Relaxed structures from a DFT study of SiHI2 adsorbed on Si-terminated Mo3Si(110)

They can include metastable forms and reference structures, such as a clean host or a free molecule. Learned potentials proposed many of the starting structures, and made any amorphous part.

A slab (HI2Mo48Si25), relaxed in rev-vdW-DF2 with the first 32 atoms held:
76
Lattice="11.9807 0 0 -3.9936 11.2955 0 0 0 22.5" pbc="T T F"
Si 5.99 0 6
Si 9.984 1.412 6
Si 1.997 2.824 6
Si 5.99 4.236 6
Si -1.997 5.648 6
Si 1.997 7.06 6
Si 5.99 8.472 6
Si -1.997 9.884 6
Mo 0.499 0.706 6.865
Mo 3.494 0.706 6.865
Mo -0.499 3.53 6.865
Mo 8.486 3.53 6.865
Mo 4.493 6.354 6.865
Mo 7.488 6.354 6.865
Mo 0.499 9.178 6.865
Mo 3.494 9.178 6.865
Mo 7.987 0.706 7.729
Mo 5.99 2.118 7.729
Mo 3.994 3.53 7.729
Mo 1.997 4.942 7.729
Mo 0 6.354 7.729
Mo -1.997 7.766 7.729
Mo 7.987 9.178 7.729
Mo 5.99 10.589 7.729
Mo 1.498 2.118 8.594
Mo 10.483 2.118 8.594
Mo 6.489 4.942 8.594
Mo 9.485 4.942 8.594
Mo 2.496 7.766 8.594
Mo 5.491 7.766 8.594
Mo -1.498 10.589 8.594
Mo 1.498 10.589 8.594
Si 0.014 0.019 9.438
Si 3.992 1.397 9.435
Si 8.005 2.83 9.442
Si -0.013 4.229 9.435
Si 3.999 5.655 9.424
Si 7.986 7.063 9.446
Si 0 8.49 9.442
Si 3.997 9.883 9.446
Mo 9.454 0.609 10.331
Mo 6.578 0.771 10.323
Mo 5.435 3.439 10.315
Mo 2.559 3.619 10.315
Mo 1.431 6.271 10.315
Mo -1.465 6.459 10.323
Mo -2.577 9.116 10.331
Mo 6.551 9.264 10.279
Mo 5.988 6.339 11.141
Mo 3.98 7.759 11.141
Mo 2.009 0.724 11.158
Mo 0.013 2.135 11.158
Mo 9.992 3.539 11.159
Mo 7.99 4.944 11.163
Mo 1.998 9.181 11.163
Mo 0.006 10.6 11.159
Mo 4.457 2.061 12.113
Mo 7.564 2.198 12.094
Mo 0.457 4.889 12.113
Mo 3.542 5.009 12.096
Mo -0.449 7.864 12.094
Mo 8.395 7.65 12.211
Mo 4.414 10.464 12.211
Mo 7.558 10.689 12.21
Si 6.022 8.517 12.577
Si 6.036 0.085 12.692
Si 9.949 1.355 12.693
Si 2.046 2.893 12.69
Si 5.953 4.171 12.686
Si -1.932 5.719 12.692
Si 1.948 7.003 12.686
Si -2.039 9.832 12.693
Si 7.275 10.289 14.625
I 8.064 7.805 15.171
I 4.67 10.203 15.171
H 7.737 10.943 15.902

A slab (HI2Mo48Si25), relaxed in rev-vdW-DF2 with the first 32 atoms held:
76
Lattice="11.9807 0 0 -3.9936 11.2955 0 0 0 22.5" pbc="T T F"
Si 5.99 0 6
Si 9.984 1.412 6
Si 1.997 2.824 6
Si 5.99 4.236 6
Si -1.997 5.648 6
Si 1.997 7.06 6
Si 5.99 8.472 6
Si -1.997 9.884 6
Mo 0.499 0.706 6.865
Mo 3.494 0.706 6.865
Mo -0.499 3.53 6.865
Mo 8.486 3.53 6.865
Mo 4.493 6.354 6.865
Mo 7.488 6.354 6.865
Mo 0.499 9.178 6.865
Mo 3.494 9.178 6.865
Mo 7.987 0.706 7.729
Mo 5.99 2.118 7.729
Mo 3.994 3.53 7.729
Mo 1.997 4.942 7.729
Mo 0 6.354 7.729
Mo -1.997 7.766 7.729
Mo 7.987 9.178 7.729
Mo 5.99 10.589 7.729
Mo 1.498 2.118 8.594
Mo 10.483 2.118 8.594
Mo 6.489 4.942 8.594
Mo 9.485 4.942 8.594
Mo 2.496 7.766 8.594
Mo 5.491 7.766 8.594
Mo -1.498 10.589 8.594
Mo 1.498 10.589 8.594
Si 0 0.016 9.443
Si 3.985 1.401 9.444
Si 7.99 2.827 9.438
Si -0.004 4.223 9.43
Si 4.008 5.652 9.443
Si 7.977 7.051 9.43
Si 3.986 9.872 9.444
Si -0.003 8.468 9.45
Mo 9.395 0.653 10.33
Mo 6.541 0.778 10.284
Mo 5.471 3.427 10.33
Mo 2.557 3.612 10.312
Mo 1.447 6.265 10.313
Mo -2.562 9.1 10.313
Mo 6.546 9.262 10.312
Mo -1.455 6.413 10.368
Mo 9.988 3.521 11.1
Mo 7.978 4.942 11.1
Mo 1.994 0.704 11.165
Mo 0.001 2.117 11.15
Mo 5.989 6.354 11.15
Mo 3.992 7.763 11.165
Mo 1.99 9.169 11.167
Mo -0.006 10.58 11.167
Mo 4.459 2.066 12.089
Mo 0.457 4.885 12.091
Mo 3.543 4.994 12.109
Mo 8.447 7.706 12.091
Mo -0.451 7.833 12.1
Mo 4.455 10.54 12.089
Mo 7.521 10.652 12.109
Mo 7.599 2.275 12.265
Si 6.061 0.099 12.663
Si 2.038 2.889 12.684
Si 1.955 6.985 12.694
Si 6.038 8.532 12.684
Si -2.053 9.819 12.694
Si 9.987 1.364 12.75
Si 5.945 4.223 12.75
Si -1.98 5.67 12.803
Si 8.727 3.87 13.784
H 7.51 2.151 13.996
I 10.401 2.647 15.454
I 7.02 5.045 15.453

A slab (HI2Mo48Si25), relaxed in rev-vdW-DF2 with the first 32 atoms held:
76
Lattice="11.9807 0 0 -3.9936 11.2955 0 0 0 22.5" pbc="T T F"
Si 5.99 0 6
Si 9.984 1.412 6
Si 1.997 2.824 6
Si 5.99 4.236 6
Si -1.997 5.648 6
Si 1.997 7.06 6
Si 5.99 8.472 6
Si -1.997 9.884 6
Mo 0.499 0.706 6.865
Mo 3.494 0.706 6.865
Mo -0.499 3.53 6.865
Mo 8.486 3.53 6.865
Mo 4.493 6.354 6.865
Mo 7.488 6.354 6.865
Mo 0.499 9.178 6.865
Mo 3.494 9.178 6.865
Mo 7.987 0.706 7.729
Mo 5.99 2.118 7.729
Mo 3.994 3.53 7.729
Mo 1.997 4.942 7.729
Mo 0 6.354 7.729
Mo -1.997 7.766 7.729
Mo 7.987 9.178 7.729
Mo 5.99 10.589 7.729
Mo 1.498 2.118 8.594
Mo 10.483 2.118 8.594
Mo 6.489 4.942 8.594
Mo 9.485 4.942 8.594
Mo 2.496 7.766 8.594
Mo 5.491 7.766 8.594
Mo -1.498 10.589 8.594
Mo 1.498 10.589 8.594
Si 0.01 0.01 9.434
Si 3.989 1.407 9.447
Si 7.988 2.838 9.441
Si -0.004 4.226 9.438
Si 4.001 5.654 9.436
Si 7.981 7.05 9.431
Si 0.016 8.482 9.443
Si 3.978 9.875 9.44
Mo 9.418 0.62 10.314
Mo 6.521 0.805 10.323
Mo 5.414 3.458 10.32
Mo 2.57 3.595 10.3
Mo 1.466 6.262 10.322
Mo -1.431 6.441 10.317
Mo -2.552 9.094 10.319
Mo 6.551 9.266 10.319
Mo -0.008 2.107 11.148
Mo 5.995 6.365 11.145
Mo 2 0.705 11.164
Mo 9.982 3.531 11.154
Mo 7.992 4.954 11.151
Mo 4.003 7.775 11.158
Mo 1.999 9.173 11.169
Mo -0.001 10.585 11.171
Mo 7.541 2.209 12.089
Mo 0.433 4.86 12.077
Mo 8.442 7.704 12.105
Mo -0.445 7.818 12.117
Mo 4.454 10.535 12.116
Mo 7.531 10.651 12.103
Mo 4.405 2.005 12.212
Mo 3.588 5.047 12.199
Si 2.014 2.917 12.65
Si 6.053 0.065 12.69
Si 9.935 1.352 12.684
Si 5.966 4.186 12.674
Si -1.954 5.711 12.689
Si 1.964 6.98 12.71
Si 6.032 8.526 12.697
Si -2.038 9.817 12.692
Si 3.536 4.747 14.67
I 4.166 2.17 15.135
H 2.364 4.802 15.607
I 5.311 5.99 15.971

A slab (HI2Mo48Si25), relaxed in rev-vdW-DF2 with the first 32 atoms held:
76
Lattice="11.9807 0 0 -3.9936 11.2955 0 0 0 22.5" pbc="T T F"
Si 5.99 0 6
Si 9.984 1.412 6
Si 1.997 2.824 6
Si 5.99 4.236 6
Si -1.997 5.648 6
Si 1.997 7.06 6
Si 5.99 8.472 6
Si -1.997 9.884 6
Mo 0.499 0.706 6.865
Mo 3.494 0.706 6.865
Mo -0.499 3.53 6.865
Mo 8.486 3.53 6.865
Mo 4.493 6.354 6.865
Mo 7.488 6.354 6.865
Mo 0.499 9.178 6.865
Mo 3.494 9.178 6.865
Mo 7.987 0.706 7.729
Mo 5.99 2.118 7.729
Mo 3.994 3.53 7.729
Mo 1.997 4.942 7.729
Mo 0 6.354 7.729
Mo -1.997 7.766 7.729
Mo 7.987 9.178 7.729
Mo 5.99 10.589 7.729
Mo 1.498 2.118 8.594
Mo 10.483 2.118 8.594
Mo 6.489 4.942 8.594
Mo 9.485 4.942 8.594
Mo 2.496 7.766 8.594
Mo 5.491 7.766 8.594
Mo -1.498 10.589 8.594
Mo 1.498 10.589 8.594
Si 0.001 0.014 9.441
Si 3.99 1.402 9.438
Si 7.995 2.83 9.435
Si -0.006 4.226 9.431
Si 4.009 5.658 9.443
Si 7.972 7.051 9.439
Si 0.01 8.482 9.434
Si 3.989 9.878 9.447
Mo 9.408 0.634 10.32
Mo 6.564 0.771 10.3
Mo 5.459 3.438 10.322
Mo 2.562 3.618 10.317
Mo 1.442 6.27 10.318
Mo -1.437 6.442 10.319
Mo -2.562 9.091 10.314
Mo 6.521 9.277 10.323
Mo 9.989 3.541 11.146
Mo -0.008 10.579 11.148
Mo 1.995 0.707 11.154
Mo 0.005 2.13 11.151
Mo 7.997 4.951 11.158
Mo 5.992 6.35 11.169
Mo 3.992 7.762 11.172
Mo 2.001 9.177 11.164
Mo 4.427 2.036 12.077
Mo 0.455 4.88 12.105
Mo 3.548 4.995 12.117
Mo 8.447 7.711 12.116
Mo -0.456 7.828 12.103
Mo 7.541 10.681 12.089
Mo 7.581 2.223 12.2
Mo 4.405 10.477 12.211
Si 6.007 0.093 12.649
Si 9.96 1.361 12.674
Si 2.039 2.888 12.689
Si 5.957 4.157 12.71
Si -1.956 5.703 12.697
Si 1.955 6.993 12.692
Si 6.053 8.537 12.69
Si -2.045 9.824 12.684
Si 7.526 1.926 14.671
I 4.166 10.644 15.135
H 6.352 1.975 15.605
I 9.29 3.179 15.975

A slab (HI2Mo48Si25), relaxed in rev-vdW-DF2 with the first 32 atoms held:
76
Lattice="11.9807 0 0 -3.9936 11.2955 0 0 0 22.5" pbc="T T F"
Si 5.99 0 6
Si 9.984 1.412 6
Si 1.997 2.824 6
Si 5.99 4.236 6
Si -1.997 5.648 6
Si 1.997 7.06 6
Si 5.99 8.472 6
Si -1.997 9.884 6
Mo 0.499 0.706 6.865
Mo 3.494 0.706 6.865
Mo -0.499 3.53 6.865
Mo 8.486 3.53 6.865
Mo 4.493 6.354 6.865
Mo 7.488 6.354 6.865
Mo 0.499 9.178 6.865
Mo 3.494 9.178 6.865
Mo 7.987 0.706 7.729
Mo 5.99 2.118 7.729
Mo 3.994 3.53 7.729
Mo 1.997 4.942 7.729
Mo 0 6.354 7.729
Mo -1.997 7.766 7.729
Mo 7.987 9.178 7.729
Mo 5.99 10.589 7.729
Mo 1.498 2.118 8.594
Mo 10.483 2.118 8.594
Mo 6.489 4.942 8.594
Mo 9.485 4.942 8.594
Mo 2.496 7.766 8.594
Mo 5.491 7.766 8.594
Mo -1.498 10.589 8.594
Mo 1.498 10.589 8.594
Si 0.017 0.012 9.447
Si 3.976 1.402 9.444
Si 7.994 2.831 9.429
Si -0.01 4.227 9.441
Si 3.996 5.659 9.439
Si 7.986 7.048 9.439
Si 0.005 8.48 9.442
Si 3.986 9.876 9.43
Mo 9.428 0.62 10.32
Mo 6.547 0.792 10.32
Mo 5.424 3.444 10.315
Mo 2.525 3.628 10.32
Mo 1.418 6.291 10.305
Mo -1.422 6.425 10.31
Mo -2.526 9.082 10.323
Mo 6.556 9.264 10.314
Mo 7.971 4.926 11.142
Mo 4.008 7.78 11.142
Mo 2 0.71 11.173
Mo 0.003 2.12 11.178
Mo 9.981 3.52 11.155
Mo 5.99 6.353 11.155
Mo 1.998 9.187 11.159
Mo 0.003 10.593 11.174
Mo 4.436 2.063 12.115
Mo 7.533 2.181 12.106
Mo 3.544 5.02 12.091
Mo 8.438 7.679 12.088
Mo 4.452 10.528 12.107
Mo 7.54 10.639 12.118
Mo 0.403 4.89 12.213
Mo -0.411 7.838 12.23
Si 6.035 0.069 12.693
Si 9.943 1.345 12.693
Si 2.034 2.914 12.715
Si 5.941 4.169 12.685
Si 9.958 5.681 12.659
Si 2.027 7.023 12.655
Si 6.04 8.535 12.685
Si -2.041 9.804 12.706
H -0.463 7.713 14.087
Si 0.079 6.149 14.323
I 2.018 6.878 15.853
I -1.836 5.67 15.962
